Relaxed structures from a DFT study of Cu on Si's site at the Si core of the basal 30° Shockley partial in SiC (P63mc)

They can include metastable forms and reference structures, such as a clean host or a free molecule. Learned potentials proposed many of the starting structures, and made any amorphous part.

The defect in the dipole's cell (C448CuSi447, charge -1), relaxed in r2SCAN:
896
Lattice="19.1785 -20.1684 -0.681 18.2296 20.1684 0.7312 0 0 12.3107" pbc="T T T"
C 20.712 -0.308 0.016
Si 11.869 0.263 0.048
Si 17.146 0.311 0.035
Si 20.822 -2.195 0.137
C 15.396 -0.331 0.089
C 17.276 -17.959 0.187
Si 20.836 -17.333 0.192
C 20.888 -15.442 0.246
C 20.899 -5.35 0.244
Si 19.107 -4.728 0.231
C 19.055 -2.832 0.161
C 24.448 -2.783 0.19
Si 15.492 -2.221 0.195
Si 26.234 -2.122 0.216
C 15.55 -15.439 0.281
Si 19.111 -14.811 0.257
C 19.141 -12.914 0.289
C 24.501 -12.925 0.313
Si 15.578 -12.296 0.323
Si 20.924 -12.289 0.29
C 15.591 -10.408 0.324
C 20.932 -10.397 0.302
Si 17.366 -9.776 0.302
Si 22.713 -9.76 0.323
C 17.362 -7.881 0.285
C 22.707 -7.858 0.318
Si 15.581 -7.266 0.299
Si 20.919 -7.242 0.285
C 15.563 -5.378 0.273
Si 13.782 -4.76 0.312
Si 24.481 -4.685 0.28
C 13.743 -2.865 0.277
Si 10.25 -2.321 0.338
C 13.804 -12.913 0.362
C 10.253 -10.402 0.427
C 26.288 -10.402 0.384
Si 12.032 -9.786 0.375
C 12.032 -7.899 0.356
Si 10.252 -7.292 0.418
Si 26.286 -7.208 0.392
C 10.25 -5.417 0.422
C 26.284 -5.297 0.36
Si 28.07 -9.766 0.45
C 28.067 -7.854 0.476
Si 8.48 -4.788 0.496
Si 29.896 -4.695 0.542
C 8.487 -2.908 0.535
C 31.674 -5.352 0.594
C 29.943 -2.802 0.601
Si 4.999 -2.222 0.649
Si 8.668 0.246 0.592
C 3.221 -2.845 0.664
Si 31.767 -2.202 0.685
C 5.075 -0.328 0.747
C 31.906 -0.337 0.827
Si 3.326 0.312 0.775
Si 35.423 0.32 0.833
Si 30.186 0.364 0.9
C 3.428 2.203 0.871
Si 7.05 2.787 0.937
C 8.848 2.114 0.989
C 30.311 2.163 1.003
Si 33.735 2.837 0.956
C 7.09 4.686 0.995
Si 5.302 5.339 0.963
Si 7.111 7.862 1.04
Si 10.697 5.297 1.122
Si 32.003 5.358 1.065
C 10.688 7.212 1.124
Cu 28.356 2.779 1.155
C 28.436 4.818 1.161
Si 26.707 5.396 1.245
C 26.69 7.295 1.235
Si 12.471 7.853 1.206
Si 28.478 7.879 1.173
C 12.464 9.753 1.215
Si 24.926 10.396 1.229
C 24.927 12.28 1.224
Si 12.473 12.924 1.247
C 25.004 2.268 1.328
C 12.496 4.683 1.259
C 23.175 4.758 1.327
Si 16.075 5.349 1.329
Si 21.401 5.374 1.346
C 16.05 7.246 1.284
C 21.378 7.266 1.312
Si 17.826 7.876 1.306
Si 23.151 7.896 1.287
C 17.816 9.765 1.293
C 23.146 9.778 1.267
Si 14.248 10.39 1.261
Si 19.596 10.399 1.293
C 14.253 12.289 1.281
C 19.603 12.292 1.299
Si 17.828 12.915 1.308
Si 23.159 12.907 1.27
C 17.854 14.803 1.338
C 23.174 14.791 1.3
Si 16.082 15.437 1.337
Si 21.411 15.43 1.336
C 14.339 2.189 1.424
C 19.702 2.217 1.433
Si 12.524 2.785 1.355
Si 17.916 2.837 1.43
Si 23.229 2.872 1.379
C 17.862 4.726 1.361
C 16.135 17.33 1.397
Si 17.923 17.964 1.414
C 23.352 -0.289 1.534
Si 19.809 0.323 1.539
Si 25.082 0.379 1.456
C 18.007 19.857 1.492
C 18.06 -0.322 1.578
Si 14.453 0.297 1.602
C 19.935 -17.959 1.717
Si 18.167 -17.331 1.735
C 16.395 -2.847 1.733
C 21.735 -2.817 1.698
Si 18.152 -2.21 1.688
Si 23.508 -2.171 1.694
C 12.663 -0.353 1.696
C 18.216 -15.44 1.789
Si 16.441 -14.811 1.818
Si 21.791 -14.815 1.795
C 21.819 -12.915 1.827
Si 18.248 -12.292 1.832
Si 23.605 -12.292 1.849
C 18.26 -10.402 1.839
Si 20.037 -9.768 1.838
C 14.694 -7.885 1.847
C 20.031 -7.871 1.825
Si 18.247 -7.254 1.817
C 18.227 -5.365 1.781
C 23.585 -5.328 1.82
Si 16.442 -4.741 1.793
Si 21.785 -4.713 1.777
C 27.21 -2.726 1.822
Si 12.829 -2.237 1.808
C 16.471 -12.915 1.852
Si 12.913 -12.292 1.91
C 12.924 -10.407 1.905
C 23.61 -10.394 1.868
Si 14.698 -9.779 1.865
Si 25.393 -9.757 1.913
C 25.389 -7.845 1.92
Si 12.912 -7.273 1.883
Si 23.599 -7.225 1.861
C 12.894 -5.383 1.867
Si 11.114 -4.762 1.944
Si 27.193 -4.653 1.906
Si 9.363 -9.783 1.973
C 9.361 -7.903 1.962
Si 7.59 -7.28 2.022
Si 28.966 -7.222 2.033
C 7.598 -5.402 2.045
C 28.977 -5.318 2.049
C 11.068 -2.834 1.951
Si 5.839 -4.752 2.105
Si 7.666 -2.261 2.117
Si 29.047 -2.152 2.136
Si 32.583 -4.725 2.159
C 5.877 -2.857 2.163
C 32.637 -2.836 2.228
Si 2.348 -2.209 2.214
C 7.828 -0.368 2.195
Si 34.433 -2.201 2.263
C 2.422 -0.314 2.292
Si 0.669 0.319 2.313
Si 6.026 0.287 2.276
C 29.24 -0.286 2.418
C 34.527 -0.309 2.362
Si 32.764 0.335 2.387
C 6.127 2.175 2.443
Si 4.345 2.82 2.428
Si 27.641 0.624 2.47
C 32.857 2.219 2.499
Si 31.063 2.837 2.521
C 4.395 4.714 2.486
Si 9.781 2.727 2.619
C 9.79 4.646 2.625
C 31.115 4.735 2.605
Si 8 5.31 2.558
C 8.007 7.223 2.584
Si 29.341 5.367 2.669
C 29.37 7.274 2.701
Si 9.791 7.851 2.652
C 9.786 9.756 2.679
Si 11.569 10.393 2.745
C 25.809 4.796 2.812
Si 13.394 5.329 2.8
C 13.373 7.23 2.761
C 24.034 7.285 2.825
Si 15.153 7.866 2.811
Si 20.491 7.885 2.848
Si 25.814 7.899 2.777
C 15.143 9.758 2.807
C 20.483 9.771 2.831
C 25.811 9.777 2.761
Si 16.925 10.394 2.829
Si 22.261 10.402 2.811
C 11.569 12.3 2.771
C 16.932 12.29 2.842
C 22.267 12.291 2.812
Si 15.153 12.914 2.829
Si 20.495 12.914 2.839
C 11.607 2.135 2.897
C 22.352 2.234 2.938
C 27.532 2.331 2.918
Si 25.828 2.925 2.87
C 15.188 4.713 2.869
C 20.521 4.738 2.898
Si 18.743 5.361 2.893
Si 24.049 5.399 2.853
C 18.717 7.256 2.852
C 15.18 14.804 2.86
C 20.517 14.801 2.869
Si 18.75 15.436 2.886
C 18.797 17.329 2.943
C 26.048 -0.241 2.989
C 17.035 2.205 2.979
Si 15.238 2.823 2.952
Si 20.575 2.85 2.957
C 15.404 -0.335 3.134
C 20.7 -0.309 3.097
Si 17.151 0.31 3.092
Si 22.448 0.342 3.053
C 19.052 -2.833 3.241
Si 20.818 -2.196 3.216
C 17.278 -17.957 3.267
Si 20.837 -17.333 3.268
C 20.889 -15.442 3.324
Si 19.112 -14.81 3.333
C 15.564 -5.378 3.347
C 20.898 -5.352 3.322
Si 19.106 -4.728 3.309
C 13.744 -2.869 3.333
C 24.45 -2.782 3.267
Si 15.493 -2.224 3.26
Si 26.24 -2.112 3.282
Si 11.793 0.253 3.296
C 15.552 -15.435 3.357
C 13.804 -12.909 3.437
C 19.141 -12.913 3.366
C 24.499 -12.922 3.39
Si 15.58 -12.294 3.397
Si 20.924 -12.289 3.367
C 15.592 -10.407 3.398
C 20.932 -10.397 3.379
Si 12.035 -9.782 3.45
Si 17.367 -9.775 3.378
Si 22.713 -9.761 3.401
C 12.033 -7.896 3.433
C 17.362 -7.88 3.361
C 22.707 -7.859 3.395
Si 15.582 -7.265 3.376
Si 20.919 -7.243 3.362
C 26.284 -5.298 3.436
Si 13.783 -4.762 3.384
Si 24.481 -4.684 3.358
C 10.255 -10.395 3.504
C 26.288 -10.402 3.462
Si 28.07 -9.766 3.528
Si 10.252 -7.292 3.485
Si 26.286 -7.208 3.469
C 10.248 -5.419 3.492
C 28.067 -7.854 3.553
Si 8.477 -4.793 3.584
Si 29.894 -4.695 3.622
C 8.475 -2.919 3.646
Si 10.23 -2.319 3.598
C 31.671 -5.352 3.673
C 3.222 -2.844 3.736
C 29.935 -2.798 3.686
Si 5 -2.222 3.718
Si 31.747 -2.184 3.766
C 5.085 -0.327 3.791
Si 3.33 0.312 3.832
Si 8.595 0.261 3.841
C 31.85 -0.292 3.916
Si 35.424 0.323 3.909
C 3.43 2.202 3.946
Si 30.093 0.371 3.989
Si 7.037 2.803 4.022
Si 33.742 2.843 4.028
Si 5.299 5.344 4.041
C 8.813 2.138 4.085
C 30.209 2.245 4.107
C 7.082 4.696 4.074
Si 32.007 5.363 4.131
Si 7.11 7.862 4.117
C 10.219 -0.508 4.16
Si 10.699 5.297 4.197
C 10.689 7.212 4.2
Si 28.487 7.894 4.244
Si 28.484 2.944 4.27
C 12.501 4.688 4.33
C 28.484 4.811 4.259
Si 26.71 5.413 4.322
C 26.705 7.295 4.312
Si 12.472 7.853 4.283
C 12.464 9.753 4.293
C 23.147 9.778 4.345
Si 14.248 10.39 4.339
Si 24.926 10.398 4.305
C 24.928 12.282 4.3
Si 12.471 12.924 4.325
Si 23.159 12.908 4.346
C 24.958 2.267 4.425
Si 12.537 2.795 4.426
C 17.86 4.725 4.44
C 23.169 4.758 4.408
Si 16.073 5.348 4.408
Si 21.399 5.375 4.425
C 16.049 7.245 4.363
C 21.378 7.267 4.39
Si 17.825 7.876 4.384
Si 23.151 7.897 4.365
C 17.816 9.765 4.371
Si 19.596 10.399 4.371
C 14.252 12.29 4.359
C 19.603 12.292 4.378
Si 17.828 12.915 4.386
C 17.854 14.804 4.416
C 23.175 14.792 4.373
Si 16.082 15.438 4.414
Si 21.411 15.431 4.411
Si 25.106 0.384 4.51
C 14.356 2.19 4.496
C 19.699 2.216 4.512
Si 17.913 2.835 4.509
Si 23.205 2.87 4.466
C 16.136 17.332 4.474
Si 17.923 17.964 4.492
C 23.359 -0.287 4.595
Si 19.798 0.321 4.62
C 18.007 19.858 4.571
C 18.042 -0.321 4.659
Si 14.538 0.296 4.665
C 19.939 -17.96 4.795
Si 18.171 -17.33 4.811
C 16.384 -2.844 4.812
C 21.735 -2.819 4.773
Si 18.145 -2.209 4.767
Si 23.507 -2.169 4.767
C 12.848 -0.368 4.752
C 18.217 -15.439 4.867
Si 16.443 -14.808 4.895
Si 21.788 -14.811 4.873
C 16.471 -12.913 4.929
C 21.817 -12.912 4.905
Si 18.249 -12.291 4.91
Si 23.605 -12.292 4.928
C 18.259 -10.402 4.916
C 23.61 -10.394 4.947
Si 14.706 -9.781 4.943
Si 20.037 -9.768 4.915
C 14.706 -7.895 4.924
C 20.03 -7.871 4.903
Si 18.246 -7.254 4.894
Si 23.599 -7.227 4.938
C 12.928 -5.421 4.945
C 18.223 -5.364 4.859
C 23.584 -5.332 4.895
Si 16.437 -4.739 4.872
Si 21.785 -4.714 4.854
C 27.198 -2.726 4.899
Si 12.875 -2.264 4.882
Si 12.924 -12.278 4.987
C 12.929 -10.397 4.983
Si 25.393 -9.757 4.991
C 9.365 -7.893 5.04
C 25.389 -7.845 4.998
Si 12.93 -7.291 4.96
Si 11.154 -4.841 5.018
Si 27.189 -4.652 4.983
C 11.168 -3.011 5.021
Si 9.366 -9.776 5.051
Si 7.588 -7.281 5.101
Si 28.965 -7.222 5.11
C 7.59 -5.406 5.125
C 28.974 -5.318 5.127
Si 5.829 -4.757 5.183
Si 32.583 -4.721 5.233
C 5.845 -2.87 5.242
Si 7.603 -2.253 5.199
Si 29.024 -2.139 5.218
C 32.637 -2.826 5.297
Si 2.356 -2.209 5.292
Si 34.433 -2.199 5.337
C 7.616 -0.358 5.295
C 2.441 -0.313 5.368
C 34.526 -0.306 5.432
Si 0.677 0.318 5.389
Si 5.93 0.303 5.367
C 29.158 -0.256 5.504
Si 32.769 0.336 5.458
C 6.103 2.189 5.524
Si 4.335 2.832 5.508
C 32.856 2.222 5.567
Si 31.102 2.864 5.628
C 4.389 4.721 5.564
Si 8.002 5.311 5.636
Si 9.8 2.74 5.687
C 9.796 4.653 5.702
C 31.129 4.753 5.687
C 8.007 7.223 5.662
Si 9.792 7.85 5.73
C 27.59 2.385 5.813
Si 29.374 5.428 5.762
C 13.372 7.228 5.839
C 29.379 7.303 5.778
C 9.786 9.756 5.757
C 25.814 9.78 5.837
Si 11.569 10.393 5.823
C 11.569 12.3 5.849
C 10.245 -0.517 5.9
Si 25.835 2.932 5.914
C 15.186 4.712 5.95
C 25.817 4.802 5.885
Si 13.391 5.325 5.881
Si 24.048 5.401 5.928
C 18.717 7.256 5.93
C 24.038 7.286 5.902
Si 15.152 7.865 5.889
Si 20.491 7.885 5.926
Si 25.818 7.902 5.855
C 15.142 9.758 5.884
C 20.484 9.772 5.909
Si 16.924 10.394 5.907
Si 22.262 10.403 5.888
C 16.931 12.291 5.919
C 22.268 12.293 5.889
Si 15.152 12.916 5.907
Si 20.496 12.915 5.917
C 15.179 14.807 5.937
C 20.519 14.802 5.947
C 11.637 2.153 5.957
C 22.342 2.231 6.023
Si 15.234 2.822 6.033
Si 20.569 2.848 6.039
C 20.52 4.737 5.976
Si 18.742 5.361 5.971
Si 18.751 15.437 5.964
C 18.8 17.331 6.021
C 25.947 -0.278 6.054
Si 22.456 0.34 6.124
Si 27.591 0.567 6.143
C 17.032 2.205 6.06
C 15.396 -0.331 6.245
C 20.707 -0.311 6.173
Si 11.869 0.263 6.203
Si 17.147 0.311 6.191
C 17.276 -17.957 6.341
Si 20.837 -17.332 6.347
C 19.053 -2.834 6.317
C 24.433 -2.796 6.344
Si 20.819 -2.198 6.293
C 15.555 -15.435 6.436
C 20.888 -15.441 6.402
Si 19.112 -14.809 6.412
C 19.141 -12.913 6.444
Si 20.924 -12.289 6.445
C 17.363 -7.879 6.44
Si 20.919 -7.243 6.44
C 15.563 -5.377 6.428
C 20.898 -5.352 6.399
Si 19.106 -4.729 6.386
Si 24.475 -4.691 6.436
C 13.743 -2.865 6.432
Si 15.492 -2.221 6.351
Si 26.21 -2.128 6.355
C 13.807 -12.903 6.517
C 24.501 -12.925 6.468
Si 15.584 -12.291 6.478
C 15.593 -10.404 6.479
C 20.932 -10.397 6.457
C 26.288 -10.402 6.539
Si 12.037 -9.779 6.531
Si 17.368 -9.774 6.457
Si 22.713 -9.76 6.479
C 12.033 -7.894 6.512
C 22.707 -7.859 6.473
Si 15.582 -7.263 6.454
Si 26.285 -7.207 6.548
C 26.282 -5.296 6.515
Si 13.782 -4.759 6.468
Si 10.251 -2.321 6.493
C 10.256 -10.39 6.583
Si 28.07 -9.766 6.606
C 28.067 -7.854 6.631
Si 10.253 -7.29 6.573
C 10.25 -5.416 6.577
C 31.673 -5.349 6.749
Si 8.48 -4.787 6.651
Si 29.896 -4.693 6.696
C 8.487 -2.908 6.691
Si 8.668 0.246 6.747
C 3.221 -2.845 6.819
C 29.941 -2.798 6.754
Si 4.999 -2.222 6.805
Si 31.755 -2.186 6.839
C 5.076 -0.328 6.903
Si 3.327 0.313 6.93
C 31.882 -0.295 6.983
Si 35.421 0.322 6.985
C 3.429 2.203 7.026
Si 30.145 0.355 7.055
C 8.848 2.114 7.144
Si 7.051 2.787 7.092
Si 33.743 2.845 7.109
Si 5.302 5.339 7.118
C 30.21 2.249 7.172
C 7.09 4.686 7.15
Si 32.018 5.373 7.22
Si 7.111 7.862 7.195
Si 28.486 2.986 7.297
C 28.496 4.841 7.318
Si 10.697 5.297 7.278
C 10.688 7.212 7.279
Si 28.489 7.904 7.328
C 12.496 4.683 7.415
Si 26.712 5.422 7.4
C 16.049 7.246 7.44
C 26.707 7.301 7.389
Si 12.471 7.853 7.361
Si 23.153 7.896 7.442
C 12.463 9.753 7.371
C 17.816 9.766 7.448
C 23.147 9.777 7.423
Si 14.248 10.39 7.417
Si 19.595 10.4 7.448
Si 24.927 10.397 7.384
C 14.252 12.291 7.436
C 24.928 12.28 7.379
Si 12.472 12.925 7.402
Si 23.159 12.907 7.425
C 24.99 2.257 7.483
Si 12.524 2.785 7.51
Si 23.218 2.867 7.536
C 17.86 4.726 7.517
C 23.176 4.755 7.483
Si 16.074 5.349 7.485
Si 21.401 5.373 7.502
C 21.38 7.266 7.467
Si 17.825 7.876 7.461
C 19.602 12.293 7.455
Si 17.827 12.916 7.463
C 17.853 14.805 7.493
C 23.174 14.791 7.456
Si 16.081 15.439 7.491
Si 21.411 15.431 7.491
Si 25.078 0.362 7.606
C 14.339 2.189 7.58
C 19.696 2.216 7.59
Si 17.913 2.837 7.587
C 16.134 17.334 7.55
Si 17.923 17.964 7.569
C 18.005 19.859 7.645
C 18.061 -0.322 7.736
C 23.346 -0.294 7.692
Si 19.809 0.322 7.698
Si 18.152 -2.211 7.845
Si 23.504 -2.176 7.849
Si 14.453 0.297 7.758
C 19.937 -17.959 7.871
Si 18.171 -17.329 7.889
C 18.217 -15.439 7.945
C 18.227 -5.365 7.938
Si 16.442 -4.741 7.949
Si 21.784 -4.715 7.933
C 16.395 -2.847 7.89
C 21.732 -2.82 7.854
C 12.664 -0.353 7.851
Si 16.443 -14.808 7.977
Si 21.791 -14.815 7.95
C 16.471 -12.914 8.008
C 21.819 -12.915 7.982
Si 18.25 -12.292 7.988
Si 23.605 -12.292 8.005
C 18.26 -10.402 7.995
C 23.61 -10.394 8.024
Si 14.702 -9.775 8.022
Si 20.038 -9.767 7.994
C 14.695 -7.882 8.002
C 20.031 -7.871 7.981
Si 12.913 -7.271 8.039
Si 18.248 -7.254 7.973
Si 23.598 -7.226 8.017
C 12.895 -5.382 8.023
C 23.583 -5.331 7.977
C 27.208 -2.715 7.975
Si 12.829 -2.237 7.964
Si 12.925 -12.279 8.069
C 12.929 -10.399 8.061
Si 9.364 -9.78 8.132
Si 25.393 -9.757 8.069
C 9.362 -7.901 8.118
C 25.389 -7.845 8.076
Si 11.114 -4.762 8.1
Si 27.193 -4.647 8.06
C 11.068 -2.834 8.107
Si 7.59 -7.279 8.178
Si 28.966 -7.22 8.188
C 7.598 -5.402 8.2
C 28.976 -5.315 8.204
Si 5.839 -4.751 8.26
Si 32.582 -4.72 8.311
C 5.877 -2.857 8.318
Si 7.666 -2.261 8.272
Si 29.056 -2.151 8.296
C 32.634 -2.825 8.376
Si 2.349 -2.209 8.369
Si 34.433 -2.2 8.417
C 7.828 -0.368 8.35
C 2.423 -0.314 8.446
Si 6.026 0.287 8.431
C 34.527 -0.307 8.513
Si 0.669 0.319 8.467
Si 32.768 0.332 8.549
Si 27.645 0.564 8.503
C 29.282 -0.288 8.602
C 6.127 2.175 8.599
C 32.856 2.22 8.641
Si 4.345 2.82 8.583
C 4.395 4.714 8.641
Si 31.101 2.863 8.714
Si 8 5.31 8.714
C 8.007 7.223 8.739
C 27.626 2.383 8.827
Si 9.781 2.727 8.775
C 9.79 4.646 8.781
C 31.129 4.752 8.764
Si 29.374 5.426 8.849
Si 9.791 7.851 8.808
C 9.786 9.756 8.834
C 13.373 7.231 8.916
C 29.379 7.302 8.858
Si 25.818 7.901 8.936
C 25.813 9.777 8.915
Si 11.569 10.394 8.9
C 11.569 12.3 8.926
Si 25.856 2.922 8.987
C 15.188 4.713 9.025
C 25.825 4.795 8.956
Si 13.393 5.329 8.956
Si 18.742 5.361 9.048
Si 24.053 5.397 9.005
C 18.717 7.256 9.007
C 24.04 7.284 8.979
Si 15.152 7.866 8.967
Si 20.491 7.885 9.003
C 15.142 9.759 8.962
C 20.483 9.771 8.986
Si 16.924 10.395 8.984
Si 22.261 10.402 8.966
C 16.931 12.291 8.997
C 22.267 12.291 8.967
Si 15.152 12.916 8.985
Si 20.495 12.915 8.994
C 15.179 14.807 9.015
C 20.517 14.801 9.024
Si 18.75 15.436 9.041
C 11.606 2.135 9.052
C 17.034 2.205 9.135
C 22.344 2.232 9.091
Si 15.237 2.823 9.108
Si 20.57 2.848 9.112
C 20.52 4.737 9.052
C 18.797 17.329 9.097
C 26.066 -0.237 9.164
Si 17.151 0.31 9.248
Si 22.457 0.341 9.215
C 15.404 -0.336 9.29
C 20.707 -0.31 9.258
C 17.281 -17.958 9.415
Si 20.837 -17.333 9.423
C 19.053 -2.833 9.398
C 24.453 -2.782 9.42
Si 15.493 -2.224 9.416
Si 20.819 -2.197 9.374
Si 26.242 -2.107 9.442
C 15.553 -15.437 9.514
C 20.889 -15.442 9.479
Si 19.112 -14.811 9.49
C 19.141 -12.914 9.522
C 24.499 -12.922 9.546
Si 20.924 -12.29 9.523
C 20.932 -10.397 9.535
Si 17.367 -9.775 9.534
C 17.362 -7.88 9.517
Si 15.582 -7.265 9.532
Si 20.919 -7.242 9.519
C 15.564 -5.378 9.503
C 20.898 -5.351 9.479
Si 13.783 -4.762 9.541
Si 19.106 -4.728 9.466
Si 24.482 -4.683 9.512
C 13.744 -2.869 9.489
Si 11.793 0.253 9.452
C 13.805 -12.91 9.597
Si 15.581 -12.295 9.556
C 15.592 -10.407 9.555
C 26.288 -10.402 9.617
Si 12.035 -9.782 9.608
Si 22.713 -9.761 9.557
C 12.033 -7.897 9.589
C 22.707 -7.859 9.552
Si 10.252 -7.292 9.642
Si 26.286 -7.206 9.624
C 10.248 -5.419 9.648
C 26.285 -5.295 9.591
C 10.255 -10.395 9.663
Si 28.07 -9.766 9.683
C 28.067 -7.853 9.708
Si 8.477 -4.793 9.74
C 31.673 -5.353 9.826
Si 29.895 -4.696 9.779
C 8.475 -2.919 9.801
C 29.94 -2.802 9.844
Si 10.23 -2.319 9.753
C 3.221 -2.844 9.891
Si 5 -2.222 9.874
Si 31.754 -2.185 9.925
C 5.084 -0.327 9.946
Si 3.33 0.312 9.987
Si 8.595 0.261 9.996
C 31.874 -0.296 10.079
Si 35.428 0.322 10.065
Si 30.121 0.363 10.148
C 3.43 2.202 10.101
C 8.813 2.138 10.241
C 30.219 2.242 10.245
Si 7.036 2.803 10.177
Si 33.747 2.841 10.188
C 7.082 4.696 10.23
Si 5.299 5.344 10.197
C 10.219 -0.508 10.316
Si 28.494 2.945 10.339
Si 32.009 5.362 10.308
Si 7.11 7.862 10.273
C 28.489 4.812 10.383
Si 10.699 5.297 10.352
C 10.689 7.212 10.355
Si 12.471 7.853 10.439
Si 28.489 7.894 10.413
C 12.464 9.753 10.449
C 24.971 2.273 10.543
C 12.501 4.688 10.486
Si 26.714 5.412 10.479
C 16.049 7.245 10.518
C 21.378 7.267 10.543
C 26.706 7.295 10.467
Si 17.826 7.876 10.539
Si 23.151 7.897 10.519
C 17.816 9.765 10.526
C 23.147 9.778 10.499
Si 14.248 10.39 10.494
Si 19.596 10.399 10.526
Si 24.926 10.398 10.461
C 14.253 12.29 10.514
C 19.603 12.292 10.533
C 24.928 12.282 10.455
Si 12.472 12.924 10.479
Si 17.828 12.915 10.541
Si 23.159 12.908 10.501
C 23.174 14.792 10.528
Si 12.536 2.795 10.582
Si 23.212 2.872 10.605
C 17.86 4.725 10.595
C 23.171 4.758 10.557
Si 16.074 5.348 10.563
Si 21.4 5.375 10.577
C 17.854 14.804 10.571
Si 16.082 15.438 10.569
Si 21.411 15.431 10.566
C 16.136 17.331 10.628
Si 17.924 17.964 10.647
Si 25.141 0.399 10.677
C 14.355 2.19 10.652
C 19.7 2.216 10.668
Si 17.913 2.835 10.665
C 18.009 19.858 10.725
C 18.043 -0.32 10.815
C 23.387 -0.283 10.763
Si 14.537 0.296 10.82
Si 19.8 0.322 10.776
C 19.938 -17.961 10.95
C 21.741 -2.815 10.93
Si 18.145 -2.209 10.923
Si 23.517 -2.166 10.924
C 12.848 -0.368 10.908
Si 18.168 -17.332 10.968
C 18.217 -15.441 11.023
Si 21.788 -14.811 11.029
C 18.223 -5.364 11.015
Si 16.437 -4.74 11.028
Si 21.788 -4.712 11.01
C 16.385 -2.844 10.968
Si 12.874 -2.264 11.038
Si 16.441 -14.811 11.055
C 16.47 -12.915 11.086
C 21.818 -12.913 11.06
Si 12.914 -12.292 11.147
Si 18.248 -12.292 11.066
Si 23.605 -12.292 11.083
C 12.925 -10.406 11.139
C 18.259 -10.402 11.072
C 23.61 -10.394 11.102
Si 14.703 -9.785 11.1
Si 20.037 -9.768 11.071
Si 25.393 -9.757 11.146
C 14.705 -7.898 11.08
C 20.03 -7.871 11.059
Si 12.929 -7.292 11.117
Si 18.245 -7.254 11.05
Si 23.6 -7.225 11.094
C 12.928 -5.422 11.101
C 23.587 -5.328 11.052
Si 27.192 -4.65 11.139
C 27.203 -2.722 11.059
Si 9.365 -9.779 11.21
C 9.364 -7.895 11.196
C 25.389 -7.844 11.153
Si 11.154 -4.841 11.174
C 11.168 -3.011 11.176
Si 7.588 -7.282 11.257
Si 28.966 -7.222 11.266
C 7.59 -5.407 11.281
C 28.975 -5.32 11.283
Si 5.829 -4.758 11.338
Si 32.585 -4.726 11.387
C 5.844 -2.87 11.397
C 32.643 -2.838 11.45
Si 7.603 -2.253 11.354
Si 2.355 -2.209 11.447
Si 29.032 -2.14 11.375
Si 34.437 -2.202 11.494
C 7.616 -0.359 11.451
C 2.441 -0.314 11.523
Si 0.677 0.317 11.545
Si 5.93 0.303 11.523
C 34.539 -0.312 11.588
Si 32.783 0.328 11.623
C 29.192 -0.263 11.66
C 6.102 2.188 11.679
C 32.87 2.214 11.709
C 27.519 2.344 11.719
Si 4.334 2.832 11.663
C 4.389 4.721 11.719
Si 9.8 2.74 11.842
Si 31.094 2.834 11.813
C 31.12 4.734 11.845
Si 8.002 5.311 11.791
C 8.007 7.223 11.817
C 9.796 4.653 11.858
Si 29.345 5.366 11.943
C 29.372 7.274 11.936
Si 9.792 7.85 11.885
C 9.786 9.756 11.912
C 25.806 4.806 12.03
Si 13.392 5.325 12.037
C 13.372 7.228 11.995
Si 15.152 7.865 12.045
Si 25.814 7.899 12.015
C 15.142 9.758 12.04
C 25.812 9.779 11.991
Si 11.569 10.393 11.978
Si 22.262 10.402 12.043
C 11.569 12.3 12.004
C 22.268 12.292 12.044
C 10.245 -0.517 12.056
C 11.637 2.153 12.112
Si 25.845 2.945 12.05
C 15.187 4.712 12.105
C 20.523 4.738 12.13
Si 18.744 5.361 12.125
Si 24.047 5.402 12.079
C 18.717 7.256 12.084
C 24.033 7.287 12.055
Si 20.492 7.885 12.081
C 20.484 9.771 12.063
Si 16.925 10.393 12.062
C 16.932 12.289 12.075
Si 15.154 12.914 12.062
Si 20.496 12.915 12.072
C 15.181 14.803 12.092
C 20.519 14.802 12.102
Si 18.751 15.436 12.119
Si 27.656 0.638 12.169
C 17.033 2.206 12.216
C 22.356 2.234 12.171
Si 15.234 2.822 12.188
Si 20.577 2.849 12.191
C 18.8 17.33 12.176
C 26.015 -0.25 12.263
Si 22.465 0.343 12.279
